Relaxed crystal structures

KYS2 (R-3m), relaxed in r2SCAN:
{"group": "R-3m", "cell": {"a": 4.043, "c": 21.946}, "sites": [["K", "3a", 0, 0, 0], ["Y", "3b", 0, 0, 0.5], ["S", "6c", 0, 0, 0.2343]]}

KY2PS2 (P-3m1), relaxed in r2SCAN:
{"group": "P-3m1", "cell": {"a": 4.035, "c": 10.611}, "sites": [["P", "1a", 0, 0, 0], ["K", "1b", 0, 0, 0.5], ["Y", "2d", "1/3", "2/3", 0.1562], ["S", "2d", "1/3", "2/3", 0.705]]}

CaYPS (P4/mmm), relaxed in r2SCAN:
{"group": "P4/mmm", "cell": {"a": 4.013, "c": 5.717}, "sites": [["Y", "1a", 0, 0, 0], ["P", "1c", 0.5, 0.5, 0], ["Ca", "1d", 0.5, 0.5, 0.5], ["S", "1b", 0, 0, 0.5]]}

CaYPS (P4/mmm), relaxed in HSE06:
{"group": "P4/mmm", "cell": {"a": 4.008, "c": 5.712}, "sites": [["Y", "1a", 0, 0, 0], ["P", "1c", 0.5, 0.5, 0], ["Ca", "1d", 0.5, 0.5, 0.5], ["S", "1b", 0, 0, 0.5]]}

Y3PS3 (Pm-3m), relaxed in r2SCAN:
{"group": "Pm-3m", "cell": {"a": 5.547}, "sites": [["Y", "3c", 0, 0.5, 0.5], ["P", "1b", 0.5, 0.5, 0.5], ["S", "3d", 0.5, 0, 0]]}

Y3PS3 (I4132), relaxed in r2SCAN:
{"group": "I4_132", "cell": {"a": 11.217}, "sites": [["P", "8b", 0.875, 0.875, 0.875], ["S", "24g", 0.125, 0.1326, 0.3826], ["Y", "24h", 0.125, 0.3707, 0.8793]]}

YMgPS (P3m1), relaxed in r2SCAN:
{"group": "P3m1", "cell": {"a": 4.035, "c": 6.642}, "sites": [["Y", "1a", 0, 0, 0], ["P", "1b", "1/3", "2/3", 0.2503], ["Mg", "1c", "2/3", "1/3", 0.417], ["S", "1c", "2/3", "1/3", 0.7828]]}

YZnPS (P3m1), relaxed in r2SCAN:
{"group": "P3m1", "cell": {"a": 3.966, "c": 6.313}, "sites": [["Y", "1a", 0, 0, 0], ["P", "1b", "1/3", "2/3", 0.271], ["Zn", "1c", "2/3", "1/3", 0.4001], ["S", "1c", "2/3", "1/3", 0.7696]]}

YAlSiS (P3m1), relaxed in r2SCAN:
{"group": "P3m1", "cell": {"a": 4.058, "c": 6.362}, "sites": [["Y", "1a", 0, 0, 0], ["Si", "1b", "1/3", "2/3", 0.2765], ["Al", "1c", "2/3", "1/3", 0.4068], ["S", "1c", "2/3", "1/3", 0.7692]]}
